Relaxed structures from a DFT study of the etch step (*Ge)2(*GeH)GeH + F(g) → (*Ge)2(*GeH)Ge• + HF(g) (F• taking H) on Ge(100)-(2×1), with one H on each dimer atom

They can include metastable forms, forms that only their symmetry keeps from distorting, and reference structures, such as a clean host or a free molecule. Many lattices were held, and may come from another functional. Learned potentials proposed many of the starting structures, and made any amorphous part.

A slab (1 F, 56 Ge and 24 H atoms, net moment 1 μB), relaxed in r2SCAN+rVV10 with the first 32 atoms held:
81
Lattice="11.3135 0 0 0 11.3135 0 0 0 25" pbc="T T F"
H 3.677 0.849 6.007
H 9.331 0.846 6
H 4.808 1.98 6.007
H 10.467 1.982 6
H 0.846 3.674 6
H 6.505 3.677 6.007
H 1.982 4.811 6
H 7.637 4.808 6.007
H 3.674 6.503 6
H 9.334 6.505 6.007
H 4.811 7.639 6
H 10.465 7.637 6.007
H 0.849 9.334 6.007
H 6.503 9.331 6
H 1.98 10.465 6.007
H 7.639 10.467 6
Ge 2.828 0 6.937
Ge 8.485 0 6.937
Ge 0 2.828 6.937
Ge 5.657 2.828 6.937
Ge 2.828 5.657 6.937
Ge 8.485 5.657 6.937
Ge 0 8.485 6.937
Ge 5.657 8.485 6.937
Ge 1.414 1.414 8.352
Ge 7.071 1.414 8.352
Ge 4.243 4.243 8.352
Ge 9.899 4.243 8.352
Ge 1.414 7.071 8.352
Ge 7.071 7.071 8.352
Ge 4.243 9.899 8.352
Ge 9.899 9.899 8.352
Ge 11.291 0.023 9.763
Ge 8.508 2.806 9.764
Ge 2.802 2.855 9.761
Ge 0.019 5.635 9.763
Ge 5.635 5.679 9.764
Ge 2.853 8.46 9.761
Ge 8.46 8.508 9.762
Ge 5.676 11.296 9.762
Ge 4.235 1.417 11.093
Ge 7.071 4.244 11.098
Ge 9.894 7.072 11.097
Ge 1.415 9.896 11.089
Ge 9.898 1.414 11.265
Ge 1.411 4.244 11.264
Ge 4.242 7.069 11.265
Ge 7.068 9.9 11.258
Ge 2.823 0 12.459
Ge 5.663 2.827 12.463
Ge 8.489 5.644 12.474
Ge 0 8.486 12.456
Ge 0.001 2.83 12.729
Ge 2.821 5.663 12.728
Ge 5.654 8.488 12.725
Ge 8.484 11.307 12.721
Ge 1.493 1.331 14.021
Ge 6.989 1.482 14.018
Ge 4.312 4.165 14.024
Ge 9.833 4.326 14.041
Ge 7.15 7.003 14.03
Ge 1.322 7.152 14.024
Ge 9.979 9.815 14.014
Ge 4.156 9.98 14.019
Ge 5.126 0.524 15.284
Ge 3.358 2.292 15.281
Ge 7.969 3.333 15.277
Ge 6.186 5.121 15.28
Ge 10.781 6.196 15.309
Ge 9.017 7.965 15.295
Ge 2.293 9.016 15.281
Ge 0.523 10.783 15.282
H 5.508 0.144 16.734
H 2.977 2.676 16.729
H 8.334 2.944 16.727
H 8.63 8.38 16.729
H 2.677 8.636 16.73
H 0.142 11.163 16.731
H 11.181 5.819 16.751
H 7.509 5.506 17.456
F 8.323 5.731 17.851

A slab (1 F, 56 Ge and 24 H atoms, net moment 1 μB), relaxed in r2SCAN+rVV10 with the first 32 atoms held:
81
Lattice="11.3135 0 0 0 11.3135 0 0 0 25" pbc="T T F"
H 3.677 0.849 6.007
H 9.331 0.846 6
H 4.808 1.98 6.007
H 10.467 1.982 6
H 0.846 3.674 6
H 6.505 3.677 6.007
H 1.982 4.811 6
H 7.637 4.808 6.007
H 3.674 6.503 6
H 9.334 6.505 6.007
H 4.811 7.639 6
H 10.465 7.637 6.007
H 0.849 9.334 6.007
H 6.503 9.331 6
H 1.98 10.465 6.007
H 7.639 10.467 6
Ge 2.828 0 6.937
Ge 8.485 0 6.937
Ge 0 2.828 6.937
Ge 5.657 2.828 6.937
Ge 2.828 5.657 6.937
Ge 8.485 5.657 6.937
Ge 0 8.485 6.937
Ge 5.657 8.485 6.937
Ge 1.414 1.414 8.352
Ge 7.071 1.414 8.352
Ge 4.243 4.243 8.352
Ge 9.899 4.243 8.352
Ge 1.414 7.071 8.352
Ge 7.071 7.071 8.352
Ge 4.243 9.899 8.352
Ge 9.899 9.899 8.352
Ge 11.296 0.022 9.761
Ge 8.496 2.811 9.765
Ge 2.803 2.856 9.763
Ge 0.024 5.639 9.759
Ge 5.635 5.672 9.767
Ge 2.857 8.455 9.769
Ge 8.459 8.514 9.762
Ge 5.678 11.298 9.76
Ge 4.255 1.432 11.09
Ge 7.061 4.239 11.115
Ge 9.902 7.076 11.085
Ge 1.423 9.906 11.095
Ge 9.891 1.41 11.244
Ge 1.408 4.246 11.262
Ge 4.243 7.05 11.275
Ge 7.066 9.907 11.261
Ge 2.851 0.025 12.46
Ge 5.647 2.824 12.503
Ge 8.492 5.663 12.454
Ge 0.009 8.489 12.455
Ge 8.493 0.007 12.722
Ge 11.295 2.838 12.708
Ge 5.659 8.48 12.717
Ge 2.818 5.638 12.756
Ge 1.481 1.351 13.974
Ge 7.016 1.494 14.04
Ge 9.812 4.325 14.02
Ge 7.163 6.998 14.003
Ge 1.331 7.159 14.028
Ge 9.99 9.824 14.009
Ge 4.156 9.969 14.006
Ge 4.321 4.154 14.083
Ge 5.241 0.395 15.319
Ge 7.958 3.376 15.308
Ge 6.212 5.158 15.298
Ge 10.782 6.188 15.282
Ge 9.021 7.961 15.278
Ge 2.295 9.026 15.285
Ge 0.547 10.808 15.273
Ge 3.87 2.405 15.787
H 2.608 2.367 16.674
H 8.361 2.997 16.748
H 5.87 5.613 16.722
H 11.163 5.807 16.731
H 8.632 8.344 16.724
H 2.69 8.652 16.732
H 0.146 11.183 16.718
H 5.73 11.211 16.698
F 5.062 3.024 17.003

A slab (1 F, 56 Ge and 24 H atoms, net moment 1 μB), relaxed in r2SCAN+rVV10 with the first 32 atoms held:
81
Lattice="11.3135 0 0 0 11.3135 0 0 0 25" pbc="T T F"
H 3.677 0.849 6.007
H 9.331 0.846 6
H 4.808 1.98 6.007
H 10.467 1.982 6
H 0.846 3.674 6
H 6.505 3.677 6.007
H 1.982 4.811 6
H 7.637 4.808 6.007
H 3.674 6.503 6
H 9.334 6.505 6.007
H 4.811 7.639 6
H 10.465 7.637 6.007
H 0.849 9.334 6.007
H 6.503 9.331 6
H 1.98 10.465 6.007
H 7.639 10.467 6
Ge 2.828 0 6.937
Ge 8.485 0 6.937
Ge 0 2.828 6.937
Ge 5.657 2.828 6.937
Ge 2.828 5.657 6.937
Ge 8.485 5.657 6.937
Ge 0 8.485 6.937
Ge 5.657 8.485 6.937
Ge 1.414 1.414 8.352
Ge 7.071 1.414 8.352
Ge 4.243 4.243 8.352
Ge 9.899 4.243 8.352
Ge 1.414 7.071 8.352
Ge 7.071 7.071 8.352
Ge 4.243 9.899 8.352
Ge 9.899 9.899 8.352
Ge 11.29 0.024 9.764
Ge 2.812 2.837 9.765
Ge 8.511 2.803 9.763
Ge 0.018 5.647 9.763
Ge 5.636 5.677 9.764
Ge 2.86 8.454 9.764
Ge 8.477 8.502 9.765
Ge 5.665 11.296 9.763
Ge 4.227 1.397 11.127
Ge 7.074 4.24 11.093
Ge 9.918 7.086 11.127
Ge 1.419 9.896 11.086
Ge 1.42 4.246 11.232
Ge 7.069 9.895 11.231
Ge 9.901 1.414 11.27
Ge 4.248 7.067 11.274
Ge 5.656 2.827 12.466
Ge 8.485 5.66 12.464
Ge 0.031 8.518 12.503
Ge 2.795 11.284 12.505
Ge 0.006 2.857 12.703
Ge 2.826 5.63 12.714
Ge 5.685 8.489 12.713
Ge 8.458 11.308 12.703
Ge 1.488 1.371 14.024
Ge 6.996 1.496 14.018
Ge 4.334 4.165 14.029
Ge 9.817 4.32 14.016
Ge 7.149 6.981 14.03
Ge 1.326 7.104 14.018
Ge 9.944 9.825 14.023
Ge 4.212 9.988 14.018
Ge 5.138 0.543 15.297
Ge 3.365 2.307 15.293
Ge 7.959 3.355 15.277
Ge 6.191 5.123 15.299
Ge 10.77 6.177 15.296
Ge 9.007 7.95 15.293
Ge 2.859 8.456 15.347
Ge 0.154 11.16 15.361
F 4.083 7.231 15.822
H 10.718 0.596 16.499
H 5.516 0.151 16.743
H 2.977 2.681 16.741
H 8.36 2.955 16.716
H 11.162 5.797 16.742
H 8.633 8.338 16.742
H 2.356 8.96 16.719
H 5.855 5.458 16.757

A slab (56 Ge and 23 H atoms, net moment 1 μB), relaxed in r2SCAN+rVV10 with the first 32 atoms held:
79
Lattice="11.3135 0 0 0 11.3135 0 0 0 25" pbc="T T F"
H 3.677 0.849 6.007
H 9.331 0.846 6
H 4.808 1.98 6.007
H 10.467 1.982 6
H 0.846 3.674 6
H 6.505 3.677 6.007
H 1.982 4.811 6
H 7.637 4.808 6.007
H 3.674 6.503 6
H 9.334 6.505 6.007
H 4.811 7.639 6
H 10.465 7.637 6.007
H 0.849 9.334 6.007
H 6.503 9.331 6
H 1.98 10.465 6.007
H 7.639 10.467 6
Ge 2.828 0 6.937
Ge 8.485 0 6.937
Ge 0 2.828 6.937
Ge 5.657 2.828 6.937
Ge 2.828 5.657 6.937
Ge 8.485 5.657 6.937
Ge 0 8.485 6.937
Ge 5.657 8.485 6.937
Ge 1.414 1.414 8.352
Ge 7.071 1.414 8.352
Ge 4.243 4.243 8.352
Ge 9.899 4.243 8.352
Ge 1.414 7.071 8.352
Ge 7.071 7.071 8.352
Ge 4.243 9.899 8.352
Ge 9.899 9.899 8.352
Ge 11.293 0.02 9.762
Ge 8.514 2.8 9.762
Ge 2.803 2.854 9.762
Ge 0.019 5.635 9.764
Ge 5.636 5.678 9.762
Ge 2.855 8.459 9.761
Ge 8.46 8.51 9.761
Ge 5.678 11.295 9.764
Ge 4.235 1.416 11.096
Ge 7.074 4.24 11.088
Ge 9.896 7.077 11.095
Ge 1.418 9.896 11.089
Ge 9.903 1.41 11.264
Ge 1.411 4.242 11.263
Ge 4.245 7.069 11.262
Ge 7.071 9.9 11.262
Ge 5.67 2.824 12.461
Ge 8.489 5.643 12.462
Ge 0.003 8.487 12.459
Ge 2.825 11.311 12.46
Ge 0.003 2.823 12.728
Ge 2.827 5.658 12.724
Ge 5.655 8.486 12.725
Ge 8.49 11.308 12.726
Ge 1.496 1.329 14.023
Ge 6.996 1.485 14.025
Ge 4.324 4.168 14.02
Ge 9.827 4.317 14.028
Ge 7.145 6.99 14.02
Ge 1.333 7.152 14.02
Ge 9.985 9.817 14.021
Ge 4.16 9.979 14.02
Ge 5.127 0.527 15.283
Ge 3.361 2.297 15.276
Ge 7.959 3.351 15.282
Ge 6.182 5.131 15.303
Ge 10.786 6.188 15.284
Ge 9.016 7.954 15.276
Ge 2.3 9.012 15.285
Ge 0.531 10.782 15.288
H 5.504 0.149 16.734
H 2.982 2.684 16.725
H 8.344 2.964 16.729
H 11.163 5.81 16.736
H 8.628 8.335 16.724
H 2.685 8.627 16.733
H 0.15 11.162 16.738
